Relaxed structures from a DFT study of an N vacancy near the interface of Al2O3 on GaN(0001)

They can include metastable forms and reference structures, such as a clean host or a free molecule. Learned potentials proposed many of the starting structures, and made any amorphous part.

A periodic cell (Al52Ga75H4N74O79, charge -3), relaxed in r2SCAN:
284
Lattice="11.4785 0 0 -0.4415 11.47 0 -0.3313 -0.3754 23.6772" pbc="T T T"
N 8.839 2.425 0.016
N 7.856 5.46 0.047
N 0.8 10.074 0.045
N 2.493 4.006 0.052
N 6.565 0.191 0.226
N 0.369 1.67 0.182
N 10.958 4.805 0.153
N 4.752 6.278 0.15
N 6.966 8.555 0.16
N 3.917 9.375 0.205
N 1.695 7.067 0.273
N 10.043 7.82 0.322
N 9.163 10.888 0.303
Ga 5.189 1.528 0.648
Ga 2.174 2.196 0.705
Ga 4.305 4.466 0.701
Ga 10.502 2.999 0.776
Ga 7.319 3.63 0.837
Ga 1.224 5.247 0.836
Ga 6.573 6.721 0.809
Ga 3.498 7.576 0.844
Ga 5.69 9.854 0.846
Ga 2.555 10.643 0.756
Ga 10.975 11.338 0.812
Ga 8.325 0.793 0.875
Ga 9.536 5.974 0.869
Ga 0.341 8.349 0.864
Ga 8.686 9.089 0.913
N 5.238 1.549 2.642
N 4.183 4.568 2.64
N 2.159 2.201 2.67
N 10.651 2.967 2.704
N 6.545 6.821 2.742
N 2.565 10.66 2.718
N 8.336 0.767 2.798
N 1.198 5.297 2.768
N 9.548 6.004 2.8
N 3.447 7.602 2.774
N 0.353 8.339 2.794
N 8.737 9.12 2.831
N 5.673 9.915 2.779
N 10.979 11.373 2.752
Ga 5.827 3.52 3.144
Ga 6.546 0.285 3.349
Ga 3.517 0.995 3.334
Ga 8.731 2.74 3.276
Ga 4.791 6.272 3.337
Ga 0.409 1.692 3.361
Ga 2.526 3.993 3.35
Ga 10.905 4.756 3.387
Ga 1.686 7.057 3.4
Ga 10.032 7.782 3.399
Ga 6.966 8.576 3.404
Ga 3.898 9.392 3.369
Ga 0.819 10.122 3.405
Ga 9.183 10.932 3.404
Ga 7.714 5.203 3.463
N 6.535 0.197 5.321
N 3.445 0.942 5.309
N 0.376 1.692 5.335
N 5.652 3.224 5.322
N 2.549 3.991 5.327
N 4.765 6.299 5.318
N 3.881 9.368 5.333
N 8.772 2.462 5.38
N 10.954 4.753 5.364
N 7.866 5.547 5.448
N 1.676 7.051 5.359
N 10.078 7.814 5.361
N 6.974 8.601 5.363
N 0.803 10.112 5.359
N 9.204 10.881 5.364
Ga 5.21 1.478 5.935
Ga 7.416 3.729 5.94
Ga 4.346 4.49 5.903
Ga 3.45 7.571 5.943
Ga 5.652 9.893 5.944
Ga -0.074 -0.076 5.991
Ga 8.309 0.702 5.95
Ga 2.129 2.208 5.968
Ga 10.515 2.959 5.975
Ga 1.234 5.26 5.981
Ga 9.623 6.028 5.981
Ga 6.536 6.803 5.957
Ga 0.355 8.328 5.983
Ga 8.755 9.095 5.969
Ga 2.564 10.644 5.965
N 8.302 0.66 7.933
N 5.181 1.445 7.915
N 2.109 2.2 7.948
N 7.421 3.734 7.937
N 4.315 4.518 7.881
N 6.536 6.826 7.927
N 3.432 7.58 7.913
N 8.774 9.09 7.937
N 5.639 9.886 7.911
N 2.542 10.633 7.93
N -0.062 -0.095 7.963
N 10.538 2.951 7.967
N 1.227 5.261 7.974
N 9.629 6.026 7.953
N 0.356 8.317 7.953
Ga 6.521 0.206 8.549
Ga 8.745 2.45 8.53
Ga 5.64 3.236 8.492
Ga 2.582 3.98 8.539
Ga 7.848 5.527 8.538
Ga 4.769 6.298 8.491
Ga 6.982 8.622 8.511
Ga 3.873 9.369 8.532
Ga 3.436 0.933 8.582
Ga 0.362 1.672 8.629
Ga 10.915 4.746 8.582
Ga 1.684 7.056 8.569
Ga 10.075 7.79 8.587
Ga 0.803 10.086 8.609
Ga 9.201 10.88 8.571
N 5.625 3.255 10.44
N 4.778 6.316 10.43
N 6.495 0.249 10.507
N 8.74 2.45 10.49
N 2.599 3.972 10.518
N 7.815 5.534 10.525
N 6.992 8.671 10.455
N 3.858 9.38 10.488
N 9.226 10.885 10.528
N 3.401 0.925 10.551
N 0.351 1.633 10.644
N 10.876 4.74 10.571
N 1.698 7.027 10.571
N 10.075 7.754 10.553
N 0.812 10.018 10.586
Ga 7.389 3.718 11.044
Ga 1.223 5.212 11.003
Ga 10.472 2.924 11.141
Ga 4.373 4.552 11.077
Ga 6.516 6.871 11.057
Ga 3.49 7.59 11.078
Ga 8.777 9.111 11.085
Ga 5.638 9.928 11.057
Ga 8.287 0.667 11.172
Ga 5.156 1.518 11.161
Ga 2.126 2.212 11.214
Ga 2.543 10.617 11.214
Ga 9.533 6.016 11.269
Ga 0.343 8.237 11.253
Ga -0.506 11.268 11.292
H 8.322 0.598 12.706
O 1.082 5.018 12.839
O 6.576 7.381 12.832
O 4.821 1.888 12.95
O 7.293 3.373 12.879
O 3.877 7.521 12.887
O 9.067 8.963 12.921
O 5.345 10.01 12.88
O 4.721 4.745 12.954
O 1.834 2.454 13.063
O 10.374 2.992 13.092
O 9.02 6.126 13.142
O -0.251 10.692 13.089
O 2.555 10.851 13.113
O 0.217 7.847 13.173
Al 8.137 7.671 13.656
Al 5.579 3.279 13.763
Al 0.486 3.583 13.793
Al 5.295 8.389 13.799
Al 8.697 2.899 13.886
Al 4.017 6.082 13.91
Al 0.818 6.365 13.939
Al 4.176 10.908 13.938
Al 10.56 9.199 14.065
Al 1.115 11.145 14.311
Al 2.795 2.394 14.574
O 8.606 1.32 14.74
O 2.417 6.184 14.744
O -0.313 5.226 14.826
O 6.956 8.618 14.847
Al 9.316 5.728 14.923
O 4.255 9.423 14.962
O 5.477 0.485 15.055
O 0.372 0.799 15.127
O 4.111 3.513 15.062
O 5.071 6.864 15.055
O 9.624 7.623 15.097
O 6.639 2.971 15.236
O 8.951 4.01 15.187
O 0.692 9.632 15.23
O 9.418 10.243 15.208
Al 10.106 0.501 15.34
O 2.982 0.756 15.279
O 1.319 3.154 15.373
Al 6.984 1.17 15.608
O 7.497 5.926 15.668
Al 7.94 9.639 15.943
Al 6.486 7.315 16.125
Al 7.433 4.208 16.312
Al 2.416 6.482 16.492
Al 4.447 0.855 16.57
Al 0.581 1.949 16.629
Al -0.182 5.055 16.637
O 7.215 11.084 16.552
Al 4.065 9.149 16.651
O 10.279 1.424 16.813
Al 4.314 3.911 16.797
O 2.579 8.208 16.797
O 9.708 5.831 16.939
O 0.738 6.485 16.875
Al 0.966 9.083 16.88
Al 9.602 7.612 17.018
O 7.949 8.264 17.07
O 6.131 1.444 17.23
O 5.317 8.045 17.346
O 3.787 2.353 17.44
O 5.903 4.487 17.41
O 3.23 5.225 17.396
O 10.755 8.896 17.412
O -0.082 3.526 17.486
O 3.985 10.728 17.453
O 8.495 3.817 17.771
Al 9.566 2.465 18.014
Al 7.135 0.362 18.089
O 1.409 1.325 18.07
O 1.54 9.816 18.45
O 8.499 1.178 18.73
Al 9.05 5.368 18.687
O 9.686 7.25 18.979
Al 5.064 7.676 19.07
Al 10.248 9.28 19.108
Al 1.517 -0.05 19.17
Al 3.318 2.331 19.209
Al 5.905 4.666 19.25
O 2.095 3.722 19.267
O 8.655 10.101 19.297
O 5.897 10.789 19.261
O -0.649 10.989 19.276
Al 0.288 3.493 19.383
O 10.717 5.002 19.364
Al 2.9 5.335 19.368
O 4.628 6.012 19.403
O 1.659 6.655 19.44
O 3.728 8.798 19.398
Al 4.08 10.626 19.361
O 3.365 0.52 19.521
O 10.552 2.201 19.5
Al 9.863 0.484 19.649
O 7.55 5.247 19.686
Al 1.929 8.447 19.661
O 4.837 3.278 19.769
Al -0.212 6.677 19.812
O 6.491 8.094 19.934
Al 7.11 9.684 19.877
O 0.102 8.498 20.076
O 1.103 11.121 21.105
O 6.859 2.151 21.224
O 3.039 2.202 21.26
O 0.496 3.701 21.275
O 3.045 5.122 21.281
O 3.943 10.612 21.313
O 9.351 0.593 21.366
O 5.848 4.847 21.485
O 10.769 6.335 21.544
O 2.036 8.62 21.479
Al 5.405 3.004 21.555
O 9.002 3.91 21.553
O 7.25 9.759 21.636
Al 3.085 0.431 21.672
Al 7.635 5.149 21.718
O 8.024 6.939 21.731
O 4.819 7.655 21.726
O 10.015 9.253 21.742
Al 0.46 9.561 21.784
Al 8.442 2.154 21.864
Al 2.178 3.647 21.862
Al 6.626 8.073 21.92
Al 10.608 4.558 21.984
Al 4.471 5.902 21.985
Al 3.653 9.005 22.04
Al 9.623 7.528 22.184
Al 8.768 10.485 22.171
H 0.013 1.26 22.839
H 6.286 -0.224 22.884
H 1.363 6.719 22.931
N 5.123 2.845 23.412
N 3.095 0.514 23.624

A periodic cell (Al52Ga75H4N74O79, charge -3), relaxed in r2SCAN:
284
Lattice="11.4785 0 0 -0.4415 11.47 0 -0.3313 -0.3754 23.6772" pbc="T T T"
N 2.483 4.001 0.045
N 7.839 5.459 0.034
N 0.772 10.086 0.025
N 8.686 2.496 0.128
N 10.938 4.794 0.129
N 6.542 0.17 0.213
N 0.298 1.696 0.181
N 4.749 6.261 0.153
N 1.683 7.066 0.245
N 6.954 8.533 0.166
N 3.904 9.369 0.189
N 10.029 7.834 0.297
N 9.127 10.908 0.306
Ga 5.128 1.466 0.602
Ga 2.129 2.191 0.689
Ga 7.149 3.706 0.741
Ga 4.278 4.457 0.702
Ga 2.529 10.625 0.741
Ga 10.435 3.021 0.791
Ga 1.212 5.247 0.806
Ga 9.546 5.994 0.824
Ga 6.568 6.708 0.809
Ga 3.488 7.569 0.823
Ga 0.334 8.355 0.84
Ga 5.675 9.829 0.839
Ga 10.95 11.345 0.807
Ga 8.281 0.784 0.897
Ga 8.674 9.092 0.907
N 5.179 1.406 2.59
N 2.124 2.2 2.651
N 10.552 2.993 2.724
N 4.304 4.488 2.658
N 1.267 5.275 2.737
N 2.552 10.622 2.697
N 10.96 11.385 2.742
N 8.298 0.832 2.817
N 9.673 6.05 2.757
N 6.623 6.678 2.763
N 3.482 7.562 2.752
N 0.38 8.341 2.767
N 8.735 9.127 2.822
N 5.693 9.841 2.767
Ga 5.808 3.241 3.024
Ga 3.455 0.946 3.324
Ga 2.582 3.969 3.348
Ga 4.813 6.242 3.345
Ga 6.533 0.212 3.357
Ga 0.368 1.708 3.362
Ga 10.986 4.768 3.392
Ga 7.99 5.291 3.444
Ga 1.709 7.053 3.392
Ga 10.079 7.828 3.402
Ga 6.991 8.514 3.415
Ga 3.898 9.365 3.368
Ga 0.81 10.124 3.404
Ga 9.168 10.951 3.41
Ga 8.721 2.733 3.474
N 5.722 3.24 5.164
N 6.548 0.185 5.309
N 3.461 0.945 5.285
N 0.383 1.698 5.322
N 2.579 3.984 5.306
N 4.791 6.291 5.302
N 1.695 7.05 5.34
N 3.893 9.36 5.32
N 0.812 10.116 5.348
N 8.798 2.459 5.432
N 10.981 4.756 5.352
N 7.893 5.546 5.399
N 10.095 7.82 5.352
N 6.991 8.59 5.355
N 9.209 10.887 5.355
Ga 5.233 1.49 5.892
Ga 4.38 4.478 5.873
Ga 3.466 7.565 5.946
Ga -0.063 -0.075 5.997
Ga 8.315 0.684 5.978
Ga 2.142 2.205 5.966
Ga 10.557 2.97 6.012
Ga 7.439 3.742 5.96
Ga 1.267 5.262 5.985
Ga 9.656 6.036 5.995
Ga 6.557 6.8 5.963
Ga 0.377 8.331 5.991
Ga 8.771 9.098 5.978
Ga 5.66 9.88 5.952
Ga 2.578 10.641 5.967
N 4.345 4.509 7.847
N 8.313 0.666 7.938
N 5.203 1.466 7.868
N 2.124 2.203 7.935
N 7.432 3.745 7.927
N 9.642 6.028 7.947
N 6.557 6.824 7.916
N 3.45 7.577 7.903
N 8.787 9.095 7.936
N 5.652 9.889 7.908
N 2.559 10.635 7.923
N -0.053 -0.089 7.959
N 10.552 2.959 7.976
N 1.248 5.263 7.963
N 0.372 8.32 7.951
Ga 6.527 0.213 8.546
Ga 8.759 2.455 8.542
Ga 5.656 3.239 8.507
Ga 2.604 3.981 8.533
Ga 4.787 6.295 8.484
Ga 6.997 8.625 8.518
Ga 3.885 9.367 8.535
Ga 3.456 0.94 8.57
Ga 0.381 1.673 8.64
Ga 10.939 4.753 8.595
Ga 7.866 5.534 8.559
Ga 1.701 7.058 8.577
Ga 10.091 7.796 8.597
Ga 0.816 10.092 8.614
Ga 9.216 10.884 8.585
N 5.644 3.257 10.446
N 4.794 6.319 10.42
N 6.502 0.256 10.505
N 3.421 0.928 10.542
N 8.753 2.455 10.494
N 2.62 3.974 10.512
N 7.831 5.538 10.535
N 7.005 8.673 10.459
N 3.87 9.379 10.488
N 9.236 10.891 10.539
N 0.365 1.636 10.647
N 10.892 4.745 10.577
N 1.712 7.029 10.575
N 10.086 7.759 10.56
N 0.821 10.024 10.591
Ga 1.242 5.213 11.006
Ga 10.489 2.928 11.144
Ga 7.406 3.724 11.055
Ga 4.388 4.56 11.077
Ga 6.526 6.875 11.061
Ga 3.501 7.59 11.081
Ga 8.79 9.115 11.092
Ga 5.647 9.932 11.053
Ga 8.294 0.671 11.175
Ga 5.163 1.523 11.171
Ga 2.141 2.213 11.206
Ga 2.554 10.62 11.21
Ga 9.551 6.021 11.282
Ga 0.358 8.242 11.26
Ga -0.492 11.276 11.302
H 8.307 0.614 12.712
O 1.101 5.02 12.848
O 6.577 7.386 12.839
O 7.309 3.377 12.892
O 4.758 4.77 12.947
O 3.884 7.519 12.895
O 9.07 8.973 12.935
O 5.355 10.008 12.882
O 4.813 1.915 12.962
O 1.844 2.452 13.062
O 10.392 2.993 13.106
O -0.247 10.702 13.11
O 2.563 10.856 13.116
O 9.016 6.137 13.158
O 0.218 7.858 13.194
Al 8.135 7.679 13.657
Al 5.596 3.303 13.755
Al 0.508 3.579 13.787
Al 5.296 8.389 13.797
Al 8.722 2.906 13.888
Al 4.021 6.079 13.917
Al 0.826 6.373 13.937
Al 4.184 10.903 13.927
Al 10.567 9.205 14.069
Al 1.126 11.15 14.312
Al 2.823 2.406 14.554
O 8.623 1.334 14.759
O -0.307 5.244 14.836
O 2.42 6.197 14.76
Al 9.323 5.74 14.923
O 6.958 8.622 14.858
O 5.5 0.475 15.041
O 4.112 3.567 15.036
O 4.253 9.425 14.965
O 5.07 6.864 15.071
O 9.63 7.632 15.119
O 0.394 0.801 15.159
O 6.63 2.978 15.249
O 8.954 4.021 15.194
O 0.705 9.644 15.25
O 9.429 10.252 15.225
O 3.003 0.768 15.272
Al 10.124 0.509 15.352
O 1.338 3.16 15.374
Al 6.994 1.18 15.605
O 7.507 5.939 15.685
Al 7.948 9.644 15.945
Al 6.486 7.324 16.13
Al 7.439 4.22 16.306
Al 4.459 0.85 16.531
Al 2.412 6.491 16.503
Al 0.598 1.97 16.631
Al -0.175 5.066 16.634
Al 4.059 9.156 16.649
O 7.223 11.09 16.56
O 10.296 1.437 16.83
Al 4.327 3.942 16.765
O 2.576 8.216 16.831
O 0.739 6.492 16.911
Al 0.961 9.094 16.893
O 9.715 5.833 16.963
Al 9.601 7.617 17.023
O 7.952 8.281 17.09
O 6.124 1.44 17.227
O 3.786 2.365 17.358
O 5.906 4.514 17.399
O 3.22 5.223 17.412
O 5.316 8.062 17.351
O 10.751 8.904 17.439
O -0.056 3.546 17.499
O 3.965 10.74 17.454
O 8.491 3.818 17.777
Al 9.548 2.458 18.023
Al 7.127 0.361 18.086
O 1.439 1.374 18.108
O 1.531 9.842 18.469
O 8.479 1.184 18.749
Al 9.045 5.366 18.692
O 9.677 7.245 19.001
Al 3.297 2.331 19.079
Al 5.054 7.684 19.067
Al 10.232 9.296 19.125
Al 1.496 -0.031 19.187
Al 5.888 4.665 19.236
O 2.099 3.705 19.307
O 8.642 10.12 19.346
O 5.882 10.79 19.258
O -0.671 11.014 19.298
Al 0.282 3.481 19.379
O 10.697 4.983 19.41
Al 2.902 5.333 19.366
O 4.623 6.021 19.407
O 3.72 8.807 19.409
Al 4.066 10.639 19.353
O 10.54 2.201 19.505
O 1.652 6.654 19.461
O 3.361 0.561 19.55
Al 9.834 0.506 19.691
O 4.804 3.284 19.685
O 7.538 5.231 19.697
Al 1.92 8.452 19.66
Al -0.219 6.675 19.819
O 6.481 8.091 19.938
Al 7.086 9.685 19.884
O 0.091 8.507 20.086
O 1.538 -0.305 21.105
O 6.743 2.11 21.27
O 0.499 3.655 21.284
O 3.036 5.127 21.285
O 3.945 10.619 21.306
O 9.289 0.633 21.419
O 3.247 2.255 21.372
Al 5.237 2.941 21.513
O 5.805 4.801 21.474
O 10.755 6.322 21.549
O 2.024 8.651 21.473
O 8.957 3.865 21.569
O 7.215 9.755 21.648
Al 3.104 0.441 21.654
Al 7.596 5.129 21.68
O 8.004 6.922 21.728
O 4.808 7.647 21.73
O 9.986 9.269 21.733
Al 0.445 9.585 21.771
Al 8.32 2.155 21.927
Al 2.191 3.644 21.851
Al 10.586 4.528 21.946
Al 6.612 8.06 21.917
Al 4.467 5.895 21.981
Al 3.648 9.008 22.023
Al 9.606 7.53 22.158
Al 8.733 10.489 22.172
H -0.059 1.296 22.837
H 6.294 -0.258 22.874
H 1.353 6.721 22.902
N 5.113 2.831 23.439
N 3.046 0.5 23.6

A periodic cell (Al52Ga75H4N74O79, charge -2, net moment 1 μB), relaxed in r2SCAN:
284
Lattice="11.4785 0 0 -0.4415 11.47 0 -0.3313 -0.3754 23.6772" pbc="T T T"
N 0.795 10.106 0.043
N 8.7 2.514 0.139
N 2.534 4.01 0.096
N 10.962 4.788 0.138
N 6.968 8.58 0.147
N 6.544 0.185 0.228
N 0.315 1.711 0.222
N 4.761 6.262 0.169
N 3.907 9.369 0.201
N 1.69 7.063 0.265
N 10.06 7.871 0.276
N 9.149 10.921 0.297
Ga 5.169 1.508 0.657
Ga 2.147 2.2 0.72
Ga 10.424 3.026 0.828
Ga 7.314 3.904 0.79
Ga 4.353 4.45 0.776
Ga 1.23 5.237 0.829
Ga 9.582 6.031 0.784
Ga 6.582 6.758 0.769
Ga 3.496 7.564 0.833
Ga 0.353 8.368 0.845
Ga 5.677 9.845 0.841
Ga 2.55 10.638 0.758
Ga 10.961 11.354 0.819
Ga 8.29 0.784 0.886
Ga 8.689 9.107 0.893
N 5.149 1.369 2.632
N 2.091 2.191 2.688
N 4.402 4.415 2.736
N 9.68 6.046 2.724
N 6.564 6.773 2.724
N 2.539 10.599 2.717
N 8.292 0.676 2.799
N 10.415 2.961 2.769
N 1.257 5.231 2.764
N 3.458 7.528 2.767
N 0.375 8.327 2.777
N 8.737 9.09 2.814
N 5.658 9.83 2.774
N 10.958 11.37 2.759
Ga 7.885 5.304 3.168
Ga 3.424 0.924 3.341
Ga 5.904 3.087 3.317
Ga 4.812 6.22 3.347
Ga 6.509 0.174 3.364
Ga 0.306 1.712 3.37
Ga 2.612 3.95 3.366
Ga 10.932 4.726 3.385
Ga 1.685 7.022 3.394
Ga 10.07 7.799 3.39
Ga 6.974 8.536 3.406
Ga 3.88 9.334 3.37
Ga 0.799 10.106 3.41
Ga 9.175 10.891 3.407
Ga 8.474 2.561 3.49
N 6.517 0.159 5.331
N 3.425 0.915 5.311
N 0.355 1.677 5.336
N 2.544 3.967 5.332
N 7.848 5.483 5.273
N 4.763 6.271 5.314
N 1.669 7.026 5.35
N 10.067 7.789 5.347
N 3.867 9.337 5.329
N 5.629 3.205 5.354
N 10.947 4.73 5.352
N 6.972 8.568 5.356
N 0.784 10.09 5.36
N 9.188 10.857 5.364
N 8.764 2.425 5.464
Ga 4.323 4.477 5.927
Ga 9.589 5.993 5.935
Ga 6.551 6.755 5.92
Ga 3.443 7.544 5.943
Ga 8.288 0.65 5.99
Ga 5.19 1.435 5.954
Ga 2.111 2.184 5.972
Ga 10.518 2.945 6
Ga 7.406 3.72 5.954
Ga 1.225 5.241 5.98
Ga 0.345 8.301 5.985
Ga 8.75 9.068 5.973
Ga 5.639 9.849 5.955
Ga 2.548 10.612 5.973
Ga 10.948 11.373 5.996
N 5.173 1.427 7.916
N 2.099 2.183 7.947
N 7.412 3.728 7.933
N 4.307 4.503 7.89
N 9.606 6.003 7.913
N 6.542 6.796 7.892
N 3.427 7.559 7.905
N 0.348 8.296 7.948
N 8.767 9.071 7.934
N 5.63 9.862 7.914
N 2.533 10.612 7.931
N -0.074 -0.111 7.962
N 8.289 0.638 7.953
N 10.531 2.939 7.977
N 1.217 5.246 7.967
Ga 8.737 2.435 8.534
Ga 5.631 3.22 8.5
Ga 2.57 3.965 8.542
Ga 4.772 6.286 8.484
Ga 6.977 8.595 8.507
Ga 3.864 9.347 8.536
Ga 6.507 0.182 8.566
Ga 3.424 0.915 8.586
Ga 0.353 1.654 8.636
Ga 10.903 4.738 8.579
Ga 7.842 5.513 8.553
Ga 1.679 7.039 8.569
Ga 10.064 7.765 8.577
Ga 0.791 10.067 8.61
Ga 9.195 10.859 8.585
N 5.624 3.242 10.441
N 4.78 6.312 10.418
N 6.986 8.655 10.449
N 6.482 0.238 10.52
N 3.396 0.913 10.55
N 8.737 2.438 10.489
N 2.596 3.963 10.513
N 7.812 5.525 10.53
N 10.069 7.739 10.542
N 3.852 9.365 10.485
N 9.218 10.872 10.535
N 0.345 1.621 10.641
N 10.872 4.736 10.566
N 1.696 7.017 10.565
N 0.802 10.006 10.583
Ga 7.388 3.707 11.043
Ga 1.221 5.205 11.002
Ga 10.471 2.917 11.139
Ga 4.372 4.548 11.067
Ga 6.51 6.86 11.069
Ga 3.487 7.577 11.083
Ga 8.772 9.096 11.086
Ga 5.631 9.912 11.061
Ga 8.279 0.656 11.179
Ga 5.142 1.512 11.174
Ga 2.121 2.202 11.205
Ga 0.337 8.225 11.248
Ga 2.537 10.601 11.209
Ga 9.531 6.009 11.277
Ga -0.512 11.258 11.297
H 8.313 0.593 12.714
O 1.102 5.023 12.84
O 6.575 7.382 12.838
O 7.306 3.368 12.877
O 4.755 4.772 12.925
O 3.875 7.511 12.891
O 9.068 8.958 12.921
O 5.331 9.999 12.881
O 4.784 1.929 12.957
O 1.836 2.449 13.047
O 10.391 3 13.088
O 9.028 6.132 13.144
O -0.253 10.696 13.095
O 2.552 10.836 13.099
O 0.221 7.85 13.166
Al 5.596 3.308 13.749
Al 8.133 7.672 13.662
Al 0.508 3.584 13.789
Al 5.288 8.386 13.806
Al 8.72 2.91 13.884
Al 4.022 6.071 13.917
Al 0.833 6.374 13.936
Al 4.164 10.904 13.941
Al 10.561 9.197 14.069
Al 1.123 11.139 14.302
Al 2.843 2.401 14.527
O 8.637 1.336 14.744
O -0.293 5.236 14.83
O 2.422 6.201 14.759
Al 9.336 5.742 14.924
O 6.958 8.627 14.852
O 5.523 0.476 15.024
O 4.118 3.587 15.015
O 4.245 9.426 14.972
O 0.404 0.793 15.149
O 5.075 6.863 15.062
O 9.646 7.636 15.103
O 3.034 0.752 15.23
O 6.643 2.985 15.232
O 8.964 4.024 15.183
O 0.704 9.632 15.234
O 9.429 10.252 15.209
Al 10.133 0.509 15.352
O 1.358 3.149 15.356
Al 7.013 1.182 15.596
O 7.516 5.947 15.656
Al 7.951 9.648 15.944
Al 6.493 7.326 16.129
Al 7.45 4.227 16.3
Al 4.485 0.855 16.518
Al 2.417 6.504 16.506
Al 0.616 1.973 16.623
Al -0.162 5.075 16.636
O 7.244 11.102 16.56
Al 4.339 3.962 16.748
Al 4.062 9.171 16.663
O 10.312 1.45 16.819
O 2.579 8.229 16.834
O 9.723 5.839 16.939
O 0.74 6.513 16.895
Al 0.967 9.11 16.893
Al 9.617 7.626 17.029
O 7.961 8.277 17.077
O 6.144 1.453 17.212
O 3.806 2.374 17.32
O 5.32 8.068 17.344
O 5.919 4.529 17.387
O 3.225 5.228 17.402
O 10.754 8.93 17.433
O -0.027 3.553 17.491
O 3.973 10.76 17.458
O 8.51 3.83 17.767
Al 9.576 2.475 18.018
Al 7.149 0.387 18.086
O 1.47 1.369 18.082
O 1.54 9.861 18.471
O 8.504 1.207 18.747
Al 9.066 5.376 18.681
Al 3.338 2.348 19.039
O 9.697 7.237 18.977
Al 5.057 7.7 19.063
Al 10.257 9.327 19.125
Al 1.521 -0.008 19.195
Al 5.894 4.671 19.236
O 2.13 3.696 19.31
O 8.662 10.14 19.334
O 5.895 10.825 19.255
O -0.646 11.038 19.319
Al 0.314 3.493 19.384
O 10.725 4.989 19.396
Al 2.921 5.336 19.378
O 4.634 6.034 19.398
O 3.729 8.829 19.408
Al 4.082 10.665 19.366
O 10.573 2.216 19.497
O 1.672 6.66 19.457
O 3.382 0.601 19.571
Al 9.856 0.532 19.698
O 4.817 3.29 19.678
O 7.55 5.253 19.677
Al 1.93 8.464 19.66
Al -0.201 6.68 19.812
O 6.474 8.136 19.931
Al 7.102 9.72 19.877
O 0.102 8.51 20.074
O 1.57 -0.271 21.126
O 6.746 2.104 21.286
O 0.541 3.667 21.299
O 3.053 5.139 21.296
O 3.959 10.629 21.32
O 9.313 0.664 21.423
O 3.343 2.286 21.472
O 5.821 4.811 21.46
O 10.772 6.326 21.545
O 2.03 8.668 21.475
Al 5.262 2.955 21.564
O 8.977 3.881 21.551
Al 7.63 5.197 21.624
O 8.044 7.008 21.649
O 7.235 9.798 21.637
Al 3.142 0.467 21.69
O 4.823 7.655 21.739
O 10.026 9.311 21.727
Al 0.468 9.619 21.784
Al 8.326 2.181 21.938
Al 2.232 3.656 21.896
Al 6.632 8.102 21.899
Al 10.608 4.528 21.952
Al 4.487 5.901 21.994
Al 3.657 9.013 22.031
Al 9.638 7.564 22.136
Al 8.755 10.517 22.165
H 6.273 -0.229 22.887
H -0.056 1.324 22.879
H 1.355 6.706 22.922
N 5.231 2.874 23.548
N 3.079 0.521 23.642
N 7.567 5.225 23.576
